Relaxed structures from a DFT study of interstitial H in amorphous In-Ga-Zn oxide (In:Ga:Zn = 2:1:2)

They can include metastable forms and reference structures, such as a clean host or a free molecule. Learned potentials proposed many of the starting structures, and made any amorphous part.

A periodic cell (Ga14HIn28O91Zn28, charge +1), relaxed in HSE06:
162
Lattice="12.7228 0 0 0 12.7228 0 0 0 12.7228" pbc="T T T"
O 4.903 9.072 0.126
Zn 8.867 0.897 0.313
Ga 4.626 10.957 0.282
In 8.152 3.746 0.401
Zn 0.899 6.766 0.363
Ga 1.894 12.608 0.373
O 5.299 0.852 0.47
O 12.54 2.567 0.53
O 7.761 9.149 0.548
O 3.353 3.766 0.562
In 8.565 7.025 0.577
Ga 1.634 2.837 0.729
O 2.885 11.101 0.742
O 7.946 12.018 0.915
Zn 1.097 9.959 1.006
O 6.219 4.123 1.052
Ga 11.356 12.274 1.085
O 9.324 5.172 1.232
O 12.467 8.209 1.16
O 10.537 10.56 1.221
O 0.421 11.912 1.373
O 2.318 1.266 1.466
In 4.873 2.639 1.474
O 6.545 6.817 1.512
Ga 8.677 10.486 1.466
O 2.326 6.864 1.663
O 7.878 2.027 1.752
O 10.421 0.826 1.989
Zn 3.031 5.127 1.984
In 5.887 8.775 1.996
O 5.384 10.98 2.01
In 6.464 0.18 2.121
Zn 11.635 2.439 2.198
O 1.495 3.929 2.341
O 9.644 7.662 2.369
Ga 11.472 7.892 2.672
O 1.735 9.597 2.831
Zn 1.197 0.159 3.003
Zn 3.562 10.748 2.973
Ga 2.567 7.96 3.079
In 9.856 5.411 3.172
O 5.104 1.601 3.267
O 8.688 10.309 3.307
O 4.333 5.047 3.381
In 6.247 5.878 3.426
O 11.742 6.257 3.425
O 4.212 8.761 3.39
In 8.969 1.861 3.527
O 10.485 3.429 3.453
O 0.192 1.737 3.67
O 6.774 8.06 3.793
Zn 10.558 10.851 3.827
Zn 8.663 8.343 3.937
O 12.206 11.87 3.944
O 7.496 0.305 3.956
Ga 1.29 3.207 3.974
O 11.653 9.154 4
O 2.73 12.143 3.999
O 8.055 5.303 4.187
Zn 0.635 10.342 4.227
Zn 3.58 1.115 4.525
O 2.087 7.097 4.68
Zn 0.21 6.14 4.909
Zn 6.247 1.633 4.98
Zn 3.48 5.597 5.054
In 7.812 11.327 5.076
O 10.1 1.416 5.214
O 2.51 2.596 5.191
O 0.34 4.248 5.195
O 5.87 10.619 5.171
In 11.988 0.707 5.293
Zn 11.201 3.437 5.364
In 5.491 8.525 5.369
O 7.734 2.709 5.464
O 5.29 6.365 5.479
O 9.394 7.702 5.574
O 9.749 10.71 5.661
Zn 8.314 4.525 5.983
In 11.071 8.794 6.018
O 4.896 0.741 6.057
O 0.841 10.055 6.112
O 12.557 7.343 6.413
In 1.849 8.314 6.442
In 4.359 11.352 6.368
O 10.152 4.478 6.558
O 3.817 9.141 6.618
Zn 8.823 1.646 6.703
O 2.72 5.147 6.829
O 12.325 2.249 6.91
O 8.04 12.498 6.91
In 1.418 3.414 6.978
Zn 8.245 7.35 7.015
O 11.817 12.365 7.031
O 6.655 8.527 7.225
In 5.547 5.329 7.257
O 2.866 12.291 7.346
O 7.577 5.606 7.58
In 9.947 11.443 7.639
In 0.981 11.582 7.585
O 5.183 3.394 7.725
In 4.166 1.435 7.947
O 10.728 9.521 7.899
Zn 12.614 6.643 8.216
O 9.877 1.944 8.326
O 5.37 11.012 8.268
Ga 6.903 12.096 8.348
In 10.776 3.89 8.419
O 0.08 4.726 8.383
O 1.75 7.523 8.403
Ga 11.694 1.149 8.467
Ga 2.839 5.997 8.462
O 4.545 6.641 8.498
In 4.897 8.726 8.527
O 2.429 2.45 8.56
O 6.171 0.946 8.931
Zn 7.632 9.148 8.948
O 8.94 7.673 9.044
O 0.607 0.438 9.08
O 8.219 10.978 9.055
Zn 6.354 3.02 9.178
O 0.527 10.399 9.178
O 10.736 12.396 9.38
O 8.059 3.667 9.539
Ga 10.454 8.705 9.486
In 8.271 5.709 9.77
O 11.959 7.627 9.849
O 10.326 5.274 9.91
Zn 4.079 11.278 9.864
O 3.745 0.464 9.964
O 11.852 2.618 9.973
O 2.402 5.176 10.02
O 3.473 9.398 10.015
Ga 2.022 1.238 10.075
Zn 8.894 2.059 10.176
O 6.259 8.581 10.162
In 1.367 8.872 10.151
In 0.633 4.074 10.355
In 12.431 11.718 10.602
Zn 9.292 11.816 10.628
O 10.273 10.021 10.79
O 5.365 2.863 10.884
O 8.005 0.518 11.049
H 2.146 6.582 11.014
In 5.796 0.789 11.135
Ga 11.268 6.29 11.076
In 3.784 4.107 11.206
O 1.952 2.752 11.34
O 1.392 0.022 11.412
O 5.467 11.362 11.427
O 2.041 7.432 11.509
Zn 4.1 7.905 11.487
O 4.495 6.036 11.606
Zn 6.57 9.579 11.713
Zn 11.384 2.03 11.815
O 12.712 5.49 11.838
O 7.72 5.731 11.781
O 0.372 9.941 11.865
O 10.229 7.435 12.046
O 11.106 12.708 12.026
O 9.483 2.539 12.06
In 11.211 9.212 12.46
Zn 5.93 5.729 12.71

A periodic cell (Ga14HIn28O91Zn28, charge +1), relaxed in r2SCAN:
162
Lattice="12.7228 0 0 0 12.7228 0 0 0 12.7228" pbc="T T T"
Zn 8.931 0.789 0.245
In 7.994 3.548 0.164
Zn 5.729 5.697 0.166
O 4.919 9.175 0.195
Zn 0.984 6.744 0.315
Ga 4.714 11.182 0.346
O 5.232 0.547 0.467
O 12.587 2.528 0.5
O 3.301 3.896 0.543
In 8.462 7.119 0.518
Ga 1.918 12.639 0.451
O 7.742 9.172 0.573
Ga 1.656 2.879 0.666
Zn 1.458 9.63 0.698
O 2.93 11.125 0.768
O 6.106 3.974 0.913
O 9.039 5.152 0.945
O 7.953 12 0.942
O 12.426 8.101 1.13
Ga 11.423 12.228 1.11
O 2.577 1.39 1.332
In 4.665 2.444 1.295
O 10.555 10.543 1.321
Ga 8.683 10.476 1.502
O 0.473 12.111 1.496
O 6.483 6.794 1.552
O 7.863 1.94 1.657
O 2.327 6.808 1.726
O 10.489 0.768 2.066
Zn 3.015 5.084 2.081
In 5.863 8.809 2.051
O 5.413 11.001 2.115
In 6.496 0.193 2.188
Zn 11.739 2.391 2.166
O 9.609 7.576 2.343
O 1.46 3.885 2.357
Ga 11.472 7.814 2.653
O 1.735 9.574 2.73
In 9.782 5.364 2.882
Zn 3.526 10.74 2.948
Ga 2.561 7.942 3.11
Zn 1.121 0.04 3.21
O 5.114 1.611 3.23
O 10.482 3.427 3.261
O 8.666 10.28 3.342
In 9.083 1.766 3.351
O 11.681 6.167 3.409
O 4.318 5.06 3.459
In 6.237 5.88 3.498
O 4.2 8.757 3.463
O 0.173 1.714 3.732
O 6.789 8.045 3.825
Zn 10.555 10.818 3.79
O 7.551 0.4 4.026
Ga 1.294 3.187 3.999
Zn 8.686 8.301 3.955
O 11.629 9.105 3.965
O 2.765 12.146 4.032
O 8.089 5.225 4.099
Zn 0.602 10.245 4.14
O 12.179 11.845 4.066
Zn 3.605 1.134 4.521
O 2.055 7.088 4.707
Zn 0.152 6.132 4.913
Zn 6.242 1.744 4.952
Zn 3.489 5.612 5.11
In 7.83 11.352 5.107
O 10.003 1.673 5.25
O 2.516 2.592 5.221
Zn 11.118 3.567 5.184
O 0.303 4.225 5.203
O 5.896 10.633 5.189
In 11.85 0.77 5.344
In 5.512 8.529 5.417
O 5.359 6.334 5.541
O 9.409 7.754 5.614
O 9.788 10.779 5.662
O 7.392 2.903 5.894
Zn 8.361 4.573 5.923
In 11.117 8.851 6.041
O 4.906 0.793 6.069
O 0.745 10.02 6.071
O 12.554 7.332 6.429
In 4.355 11.375 6.356
O 10.192 4.615 6.467
In 1.854 8.322 6.464
O 3.827 9.146 6.64
Zn 8.666 1.767 6.784
O 2.736 5.157 6.841
O 8.057 12.56 6.929
O 12.233 2.321 7.041
In 1.415 3.431 6.999
Zn 8.297 7.338 7.057
O 11.796 12.421 7.075
In 5.623 5.26 7.298
O 6.694 8.512 7.266
O 2.846 12.273 7.351
In 0.959 11.547 7.578
O 7.667 5.55 7.691
In 9.932 11.499 7.665
O 10.759 9.593 7.929
In 4.197 1.473 7.98
O 5.108 3.49 8.131
Zn 12.649 6.694 8.248
In 10.903 3.908 8.271
O 5.389 11.048 8.265
O 9.704 2.142 8.41
O 0.128 4.779 8.367
O 1.779 7.542 8.447
Ga 6.901 12.144 8.356
Ga 11.73 1.181 8.547
Ga 2.895 6.023 8.478
O 4.612 6.631 8.499
O 2.399 2.414 8.559
In 4.929 8.711 8.585
Zn 7.695 9.181 8.943
O 6.218 1.026 8.956
O 9.011 7.696 9.014
O 0.627 0.392 9.112
O 8.223 11.017 9.064
O 0.518 10.364 9.193
O 10.699 12.504 9.418
Zn 6.317 3.104 9.522
Ga 10.496 8.749 9.507
In 8.346 5.722 9.744
Zn 4.022 11.267 9.829
O 10.361 5.213 9.895
O 11.985 7.642 9.883
O 3.754 0.445 9.954
O 11.89 2.602 9.96
O 2.423 5.143 9.964
O 3.494 9.415 9.984
Ga 2.03 1.226 10.107
Zn 8.943 2.102 10.22
O 6.371 8.562 10.194
In 1.396 8.869 10.22
In 0.66 4.094 10.339
O 7.821 3.787 10.462
In 12.433 11.733 10.627
Zn 9.276 11.809 10.659
O 10.239 10.04 10.824
H 6.846 7.262 11.004
O 8 0.528 11.064
In 5.796 0.698 11.11
O 5.228 2.738 11.137
Ga 11.276 6.285 11.078
In 3.76 4.175 11.193
O 1.957 2.763 11.333
O 5.477 11.314 11.368
O 1.39 0.063 11.479
O 7.345 6.503 11.458
O 4.439 6.122 11.651
Zn 6.511 9.628 11.737
Zn 11.461 1.972 11.786
O 0.029 5.513 11.819
Zn 3.901 7.941 11.786
O 0.238 10.128 11.933
O 10.186 7.419 12.01
O 9.596 2.44 12.097
O 1.992 8.133 12.054
O 11.062 12.687 12.078
In 11.203 9.201 12.509

A periodic cell (Ga14HIn28O91Zn28, charge +1), relaxed in HSE06:
162
Lattice="12.7228 0 0 0 12.7228 0 0 0 12.7228" pbc="T T T"
Zn 5.859 5.63 0.12
O 4.864 9.149 0.239
Zn 8.97 0.78 0.295
Zn 0.917 6.789 0.315
Ga 4.69 11.204 0.346
In 8.069 3.503 0.409
Ga 1.891 12.645 0.443
O 5.237 0.594 0.459
In 8.467 7.129 0.537
O 12.544 2.56 0.564
O 3.306 3.82 0.582
O 7.699 9.166 0.603
Ga 1.617 2.878 0.725
Zn 1.379 9.699 0.725
O 6.11 3.869 0.821
O 2.917 11.15 0.777
O 7.938 11.996 0.922
O 9.036 5.179 1.036
O 12.409 8.135 1.142
Ga 11.393 12.239 1.121
O 10.528 10.546 1.286
O 2.505 1.37 1.39
In 4.642 2.415 1.369
O 6.485 6.784 1.548
Ga 8.668 10.48 1.501
O 0.447 12.086 1.471
O 2.453 6.879 1.61
O 7.887 1.919 1.786
Zn 3.04 5.11 2.045
O 10.431 0.753 2.089
In 5.881 8.827 2.051
O 5.408 11.017 2.092
In 6.511 0.181 2.182
Zn 11.646 2.356 2.217
O 1.479 3.943 2.377
O 9.61 7.593 2.351
Ga 11.457 7.853 2.663
O 1.727 9.566 2.734
Zn 3.522 10.75 2.941
In 9.791 5.396 2.96
Zn 1.137 0.072 3.147
Ga 2.582 7.955 3.082
O 5.108 1.576 3.24
O 10.431 3.444 3.327
O 8.685 10.286 3.34
O 4.332 5.091 3.439
O 11.684 6.205 3.409
O 4.206 8.776 3.443
In 6.227 5.938 3.512
In 8.997 1.824 3.552
O 0.193 1.732 3.724
O 6.775 8.076 3.823
Zn 10.57 10.847 3.816
Zn 8.679 8.318 3.947
O 7.533 0.305 4.018
Ga 1.293 3.208 4
O 11.634 9.123 3.985
O 2.745 12.146 4.018
O 8.071 5.318 4.127
O 12.222 11.847 4.058
Zn 0.628 10.255 4.176
Zn 3.589 1.117 4.538
O 2.054 7.098 4.668
Zn 0.147 6.137 4.914
Zn 6.253 1.64 4.988
Zn 3.474 5.633 5.093
In 7.84 11.313 5.117
O 2.511 2.6 5.217
Zn 11.154 3.504 5.242
O 0.315 4.237 5.214
O 5.902 10.629 5.213
O 10.166 1.579 5.264
In 11.996 0.733 5.37
O 7.738 2.735 5.448
In 5.498 8.548 5.416
O 5.317 6.378 5.528
O 9.405 7.751 5.601
O 9.791 10.757 5.672
Zn 8.355 4.553 5.909
In 11.101 8.83 6.036
O 4.898 0.767 6.071
O 0.807 10.028 6.099
O 12.562 7.344 6.426
In 4.367 11.351 6.39
O 10.179 4.536 6.509
In 1.863 8.312 6.459
O 3.824 9.133 6.623
Zn 8.82 1.717 6.738
O 2.741 5.18 6.853
O 8.094 12.561 6.91
O 12.3 2.306 7.047
In 1.436 3.444 7.005
Zn 8.265 7.357 7.028
O 11.841 12.399 7.092
In 5.572 5.332 7.289
O 6.654 8.501 7.27
O 2.856 12.272 7.351
O 7.629 5.552 7.588
In 0.987 11.529 7.629
In 9.972 11.484 7.661
O 5.249 3.408 7.798
O 10.75 9.567 7.913
In 4.191 1.47 7.964
O 5.432 11.056 8.244
In 10.917 3.899 8.313
Zn 12.636 6.707 8.254
Ga 6.933 12.15 8.327
O 9.787 2.087 8.404
O 0.133 4.785 8.386
O 1.766 7.542 8.448
Ga 2.864 6.024 8.506
O 4.586 6.625 8.544
Ga 11.731 1.181 8.552
O 2.434 2.445 8.556
In 4.905 8.705 8.608
O 6.214 0.998 8.934
Zn 7.671 9.189 8.936
O 8.985 7.686 8.989
O 8.245 11.015 9.024
O 0.638 0.418 9.123
O 0.466 10.374 9.225
Zn 6.306 3.081 9.339
O 10.725 12.472 9.421
Ga 10.471 8.745 9.495
In 8.343 5.716 9.67
O 3.414 9.567 9.762
Zn 4.035 11.345 9.764
O 3.757 0.499 9.944
O 10.354 5.227 9.887
O 11.944 7.641 9.877
O 11.894 2.623 9.988
O 2.444 5.117 9.986
Ga 2.034 1.259 10.107
Zn 8.904 2.123 10.22
O 7.841 3.781 10.16
O 6.363 8.551 10.179
In 1.46 8.923 10.192
In 0.66 4.116 10.356
Zn 9.263 11.809 10.634
In 12.434 11.771 10.646
O 10.169 10.002 10.823
O 5.213 2.761 10.94
H 6.868 7.226 11.008
O 8 0.537 11.061
In 5.807 0.735 11.101
Ga 11.256 6.298 11.069
In 3.746 4.127 11.242
O 1.925 2.773 11.362
O 7.37 6.472 11.446
O 5.447 11.333 11.386
O 1.401 0.079 11.471
Zn 6.399 9.585 11.733
Zn 11.436 2.022 11.822
O 0.008 5.529 11.817
O 4.407 6.036 11.78
O 0.19 10.174 11.948
O 1.925 8.181 12.038
O 11.047 0.009 12.093
O 9.542 2.476 12.122
O 10.191 7.41 12.052
Zn 3.746 7.704 12.297
In 11.181 9.213 12.487

A periodic cell (Ga14HIn28O91Zn28, charge +1), relaxed in r2SCAN:
162
Lattice="12.7228 0 0 0 12.7228 0 0 0 12.7228" pbc="T T T"
Zn 8.924 0.775 0.247
O 4.891 9.003 0.156
Ga 4.604 10.909 0.209
Zn 0.942 6.76 0.296
Ga 1.825 12.53 0.42
O 5.335 0.909 0.456
In 8.5 7.026 0.481
O 12.536 2.51 0.577
O 3.336 3.649 0.648
In 8.313 3.577 0.619
O 7.68 9.091 0.591
Zn 1.348 9.623 0.739
O 2.874 11.039 0.722
Ga 1.625 2.756 0.817
O 6.337 4.09 0.863
H 5.839 6.222 0.886
O 7.924 11.97 0.875
O 12.464 8.151 1.116
Ga 11.372 12.227 1.13
O 9.318 5.22 1.166
O 10.509 10.522 1.262
O 2.296 1.176 1.542
In 4.972 2.688 1.517
O 6.382 6.727 1.526
Ga 8.653 10.445 1.454
O 0.407 11.885 1.452
O 2.471 6.826 1.605
O 7.89 1.919 1.809
Zn 3.038 5.06 2.009
In 5.893 8.831 2.031
O 5.338 10.987 1.971
In 6.453 0.142 2.115
O 10.423 0.747 2.096
Zn 11.628 2.375 2.229
O 9.624 7.64 2.324
O 1.456 3.933 2.373
Ga 11.47 7.894 2.627
O 1.755 9.534 2.746
Zn 3.512 10.741 2.921
Zn 1.187 0.119 3.049
In 9.86 5.452 3.138
Ga 2.589 7.913 3.076
O 5.12 1.592 3.281
O 8.657 10.293 3.301
O 10.441 3.431 3.38
O 4.35 4.908 3.406
O 11.759 6.262 3.407
O 4.225 8.735 3.409
In 6.21 5.865 3.529
In 8.995 1.78 3.579
O 0.196 1.738 3.715
O 6.804 8.014 3.757
Zn 10.556 10.879 3.78
Zn 8.697 8.357 3.913
O 11.646 9.171 3.942
O 7.486 0.279 3.97
Ga 1.289 3.214 4.009
O 12.226 11.861 4.004
Zn 0.649 10.299 4.134
O 2.76 12.107 4.059
O 8.057 5.277 4.155
Zn 3.574 1.136 4.498
O 2.088 7.042 4.662
Zn 0.182 6.142 4.92
Zn 6.256 1.617 4.996
Zn 3.455 5.531 5.058
O 5.84 10.635 5.086
In 7.799 11.298 5.09
O 2.528 2.619 5.222
O 0.314 4.248 5.222
In 12.026 0.715 5.345
O 10.16 1.521 5.288
Zn 11.165 3.451 5.292
In 5.483 8.545 5.344
O 7.739 2.71 5.452
O 5.254 6.373 5.466
O 9.465 7.72 5.523
O 9.771 10.768 5.63
O 4.879 0.761 6.044
Zn 8.317 4.524 5.952
In 11.14 8.861 5.997
O 0.787 10.03 6.064
In 4.304 11.373 6.294
O 12.577 7.343 6.423
In 1.863 8.307 6.446
O 10.163 4.542 6.491
O 3.811 9.159 6.577
Zn 8.819 1.712 6.745
O 2.764 5.182 6.872
Zn 8.274 7.38 6.925
O 8.04 12.578 6.87
O 12.297 2.316 7.019
In 1.422 3.469 7.018
O 11.834 12.397 7.08
O 6.678 8.545 7.153
In 5.529 5.362 7.269
O 2.851 12.314 7.378
O 7.597 5.615 7.518
In 0.982 11.521 7.616
In 9.945 11.514 7.622
O 5.214 3.387 7.659
In 4.133 1.468 7.923
O 10.759 9.605 7.869
O 5.389 11.103 8.178
In 10.881 3.915 8.319
Zn 12.638 6.716 8.256
Ga 6.898 12.169 8.303
O 9.815 2.052 8.379
O 0.13 4.791 8.374
O 1.769 7.558 8.448
Ga 11.714 1.183 8.527
Ga 2.861 6.045 8.531
O 2.418 2.493 8.605
O 4.581 6.666 8.554
In 4.892 8.784 8.55
Zn 7.703 9.216 8.829
O 6.18 1.019 8.944
O 9.026 7.734 8.897
O 8.233 11.053 8.996
O 0.628 0.423 9.103
Zn 6.378 3.045 9.104
O 0.427 10.344 9.181
O 10.709 12.478 9.408
Ga 10.508 8.777 9.453
In 8.362 5.817 9.627
O 3.39 9.658 9.721
O 7.922 3.776 9.822
Zn 4.053 11.42 9.754
O 10.384 5.266 9.86
O 11.971 7.666 9.868
O 3.781 0.593 10.004
O 11.877 2.617 9.99
O 6.37 8.628 10.027
Ga 2.002 1.253 10.113
O 2.407 5.192 10.051
Zn 8.913 2.151 10.21
In 1.469 8.94 10.215
In 0.621 4.12 10.361
In 12.392 11.732 10.611
Zn 9.242 11.821 10.612
O 10.214 10.053 10.781
O 5.414 3.076 10.914
O 8.009 0.567 11.04
In 5.814 0.823 11.141
Ga 11.267 6.321 11.059
In 3.621 4.065 11.289
O 1.378 0.038 11.445
O 1.888 2.748 11.389
O 5.453 11.355 11.387
O 7.653 6.064 11.55
Zn 6.239 4.813 11.724
Zn 6.472 9.42 11.671
Zn 11.447 1.988 11.818
O 12.714 5.524 11.837
O 0.253 10.096 11.872
O 4.584 5.817 11.979
O 10.2 7.453 12.008
O 2.023 8.092 12.017
O 9.558 2.482 12.108
O 11.039 12.713 12.089
Zn 3.808 7.476 12.247
In 11.197 9.223 12.458

A periodic cell (Ga14HIn28O91Zn28, charge +1), relaxed in HSE06:
162
Lattice="12.7228 0 0 0 12.7228 0 0 0 12.7228" pbc="T T T"
Ga 4.713 10.606 0.029
O 4.922 8.725 0.127
Zn 8.922 0.776 0.242
Zn 0.806 6.768 0.28
Ga 1.958 12.449 0.377
O 5.471 1.028 0.458
O 12.579 2.541 0.583
O 3.391 3.726 0.632
In 8.555 7.065 0.554
O 2.965 10.91 0.648
In 8.397 3.563 0.705
O 6.408 4.135 0.745
Ga 1.681 2.728 0.779
Zn 1.308 9.65 0.753
O 7.782 8.997 0.867
O 7.982 11.984 0.94
O 9.374 5.236 1.123
H 6.25 5.764 1.121
O 12.438 8.173 1.135
Ga 11.433 12.224 1.13
O 10.54 10.54 1.278
O 0.486 11.867 1.408
O 2.365 1.147 1.462
In 5.043 2.744 1.48
Ga 8.678 10.448 1.516
O 6.536 6.571 1.616
O 2.484 6.794 1.582
O 7.92 1.952 1.847
O 5.398 10.897 1.815
In 5.976 8.757 1.985
In 6.431 0.102 2.076
O 10.482 0.742 2.103
Zn 3.042 5.021 2.111
Zn 11.671 2.361 2.234
O 1.518 3.855 2.387
O 9.686 7.567 2.431
Ga 11.511 7.876 2.676
O 1.775 9.511 2.749
Zn 3.57 10.736 2.772
Zn 1.241 0.107 3.007
In 9.905 5.44 3.121
Ga 2.633 7.913 3.07
O 5.141 1.648 3.239
O 4.28 8.7 3.338
O 10.449 3.42 3.362
O 11.827 6.219 3.384
O 8.716 10.309 3.364
O 4.399 4.975 3.453
In 9.019 1.754 3.587
O 0.223 1.696 3.738
In 6.258 5.925 3.656
O 6.816 8.035 3.801
Zn 10.599 10.861 3.793
O 7.474 0.284 3.935
Zn 8.715 8.359 3.948
Ga 1.297 3.176 4.031
O 11.678 9.15 3.982
O 12.278 11.84 3.971
O 2.855 12.107 3.957
O 8.117 5.297 4.168
Zn 0.687 10.275 4.154
Zn 3.599 1.161 4.463
O 2.105 7.051 4.644
Zn 6.275 1.66 4.945
Zn 0.197 6.124 4.934
Zn 3.483 5.567 5.111
O 5.86 10.689 5.079
In 7.83 11.336 5.088
O 2.538 2.619 5.241
O 0.31 4.218 5.219
In 12.01 0.652 5.322
O 10.177 1.52 5.297
Zn 11.154 3.425 5.294
In 5.492 8.611 5.33
O 7.763 2.736 5.443
O 5.271 6.412 5.533
O 9.44 7.797 5.611
O 9.812 10.846 5.646
O 4.892 0.832 6.028
Zn 8.363 4.56 5.96
In 11.148 8.883 6.024
O 0.77 10.02 6.09
In 4.291 11.445 6.227
O 12.575 7.348 6.408
In 1.849 8.306 6.437
O 10.201 4.566 6.485
O 3.774 9.195 6.483
Zn 8.803 1.737 6.764
O 2.696 5.217 6.878
O 8.052 12.599 6.864
In 1.379 3.496 7.016
Zn 8.23 7.521 7.016
O 12.231 2.357 7.078
O 11.872 12.418 7.089
O 6.605 8.597 7.178
O 2.771 12.395 7.189
In 5.569 5.432 7.33
O 7.63 5.654 7.571
In 1.004 11.506 7.647
In 9.952 11.537 7.634
O 5.219 3.462 7.679
In 4.083 1.535 7.862
O 10.707 9.615 7.874
O 5.348 11.185 8.1
Zn 12.622 6.742 8.246
In 10.895 3.92 8.306
Ga 6.878 12.203 8.27
O 9.657 2.206 8.445
O 0.109 4.821 8.406
O 1.745 7.571 8.442
In 4.774 8.862 8.44
Ga 11.755 1.198 8.549
Ga 2.832 6.056 8.537
O 2.367 2.548 8.575
O 4.54 6.708 8.555
O 6.228 1.054 8.954
O 8.914 7.837 9.004
O 8.204 11.09 8.988
O 0.64 0.427 9.128
Zn 6.337 3.031 9.135
Zn 7.56 9.292 9.073
O 0.344 10.362 9.192
O 10.689 12.548 9.386
Ga 10.464 8.83 9.47
O 3.215 9.781 9.49
In 8.357 5.877 9.634
Zn 4.041 11.464 9.72
O 3.76 0.668 9.838
O 11.891 7.665 9.836
O 10.313 5.256 9.859
O 11.883 2.623 9.994
O 6.055 8.813 10.04
Ga 2.017 1.276 10.1
O 7.702 3.931 10.127
O 2.394 5.209 10.069
In 1.441 8.975 10.208
Zn 8.851 2.228 10.263
In 0.628 4.115 10.358
In 12.403 11.767 10.628
Zn 9.198 11.855 10.588
O 10.198 10.096 10.796
O 5.303 3.011 10.897
Ga 11.229 6.327 11.026
O 7.997 0.608 11.084
In 5.781 0.821 11.133
In 3.635 4.122 11.277
O 5.215 11.527 11.314
O 1.462 0.011 11.424
O 1.913 2.771 11.393
Zn 5.89 7.553 11.37
O 7.488 6.377 11.507
Zn 6.369 4.665 11.581
Zn 11.465 2.007 11.841
O 12.654 5.504 11.805
O 4.696 5.95 11.753
O 0.23 10.101 11.866
O 10.214 7.461 12.029
O 1.923 8.046 11.986
O 11.102 0.009 12.096
O 9.575 2.503 12.123
In 11.174 9.253 12.46
Zn 3.561 7.288 12.599

A periodic cell (Ga14HIn28O91Zn28, charge -1), relaxed in r2SCAN:
162
Lattice="12.7228 0 0 0 12.7228 0 0 0 12.7228" pbc="T T T"
Ga 4.751 10.684 0.028
Zn 8.97 0.645 0.099
Zn 5.923 5.472 0.145
O 4.935 8.806 0.074
Zn 0.816 6.802 0.219
O 5.448 0.833 0.398
Ga 2.046 12.558 0.394
In 8.148 3.435 0.512
O 3.333 3.885 0.501
O 12.563 2.529 0.574
Ga 1.649 2.851 0.638
In 8.488 7.03 0.605
Zn 1.31 9.72 0.735
O 3.003 10.987 0.69
O 7.828 9.013 0.817
O 8.051 11.905 0.868
O 6.18 3.821 0.955
O 12.433 8.12 1.163
Ga 11.493 12.188 1.161
O 2.601 1.356 1.285
O 8.942 5.113 1.305
O 10.635 10.491 1.304
In 4.646 2.445 1.381
Ga 8.769 10.402 1.506
O 0.586 12.032 1.462
O 6.414 6.684 1.574
O 2.468 6.862 1.557
O 8.033 1.787 1.747
O 5.459 10.904 1.81
In 6.538 0.104 2.036
Zn 3.036 5.08 2.043
In 6.01 8.764 1.956
O 10.626 0.624 2.295
Zn 11.743 2.29 2.267
O 1.511 3.89 2.322
O 9.655 7.508 2.447
Ga 11.481 7.812 2.688
O 1.742 9.559 2.732
Zn 3.638 10.731 2.771
Ga 2.598 7.948 3.064
O 5.13 1.548 3.214
In 9.818 5.356 3.159
Zn 1.239 12.678 3.183
O 4.25 8.747 3.31
O 10.504 3.367 3.372
O 4.312 5.007 3.434
O 11.763 6.149 3.403
O 8.76 10.285 3.36
In 9.096 1.675 3.515
In 6.227 5.905 3.531
O 0.332 1.652 3.733
O 6.826 8.064 3.809
Zn 10.627 10.872 3.825
O 7.513 0.256 3.933
Ga 1.33 3.203 3.973
Zn 8.718 8.322 3.978
O 11.654 9.098 3.994
O 2.94 12.093 3.99
O 12.346 11.784 4.095
Zn 0.66 10.144 4.207
O 8.049 5.316 4.255
Zn 3.615 1.209 4.471
O 2.026 7.075 4.619
Zn 6.294 1.617 4.899
Zn 0.102 6.108 4.978
O 5.817 10.7 5.038
Zn 3.44 5.582 5.065
In 7.82 11.275 5.077
O 2.602 2.7 5.187
O 0.311 4.205 5.172
O 10.181 1.459 5.275
Zn 11.163 3.385 5.316
In 5.462 8.608 5.297
In 12.064 0.677 5.387
O 7.734 2.711 5.473
O 5.237 6.427 5.469
O 9.439 7.754 5.635
O 9.82 10.793 5.665
O 4.892 0.846 6.019
Zn 8.297 4.527 6.011
In 11.135 8.873 6.082
In 4.182 11.472 6.12
O 0.656 9.957 6.152
O 3.698 9.203 6.412
O 10.16 4.495 6.484
O 12.504 7.274 6.485
In 1.781 8.245 6.463
Zn 8.806 1.673 6.703
O 2.696 5.245 6.83
O 8.018 12.558 6.832
O 12.303 2.278 6.968
In 1.384 3.496 6.973
Zn 8.221 7.475 7.031
O 6.593 8.601 7.147
O 11.787 12.386 7.144
O 2.645 12.461 7.057
In 5.546 5.464 7.276
O 7.6 5.651 7.578
In 0.969 11.512 7.684
In 9.903 11.481 7.682
O 5.188 3.521 7.776
In 4.136 1.579 7.872
O 10.576 9.531 7.944
O 5.23 11.191 8.029
Ga 6.793 12.172 8.203
O 9.827 2.024 8.328
O 0.11 4.782 8.328
In 10.814 3.949 8.359
Zn 12.481 6.713 8.402
In 4.693 8.929 8.373
Ga 11.651 1.178 8.511
Ga 2.833 6.077 8.491
O 4.527 6.769 8.509
O 1.687 7.529 8.452
O 2.37 2.563 8.555
O 6.196 1.062 8.854
O 8.104 11.044 8.937
Zn 7.512 9.233 8.992
O 8.813 7.777 9.061
O 0.56 0.49 9.155
Zn 6.406 3.098 9.177
O 0.231 10.453 9.229
O 3.04 9.8 9.369
Ga 10.417 8.686 9.546
O 10.608 12.489 9.486
O 10.426 5.555 9.64
In 8.319 5.795 9.721
Zn 3.916 11.428 9.705
O 3.708 0.625 9.783
O 8.049 3.743 9.807
O 12.009 7.827 9.933
O 11.82 2.7 9.99
O 2.478 5.19 10.01
O 5.966 8.927 9.988
Ga 1.991 1.291 10.077
Zn 8.897 2.002 10.133
In 1.246 8.943 10.161
In 0.686 4.138 10.274
Zn 9.074 11.654 10.589
In 12.351 11.843 10.689
O 5.359 2.89 10.853
O 10.034 9.964 10.868
O 7.951 0.472 10.976
In 5.752 0.782 11.044
In 3.802 4.137 11.157
O 5.175 11.486 11.217
O 1.929 2.783 11.334
Zn 5.864 7.624 11.257
O 1.479 0.027 11.438
Ga 10.965 5.732 11.464
O 7.365 6.337 11.568
O 4.546 6.126 11.727
Zn 11.404 2.107 11.838
O 0.07 5.514 11.756
O 9.475 2.379 12.049
O 1.862 8.215 12.016
O 0.127 10.204 11.962
H 10.296 4.501 12.108
O 10.197 7.302 12.098
O 11.083 0.082 12.19
In 11.165 9.115 12.438
Zn 3.499 7.488 12.612
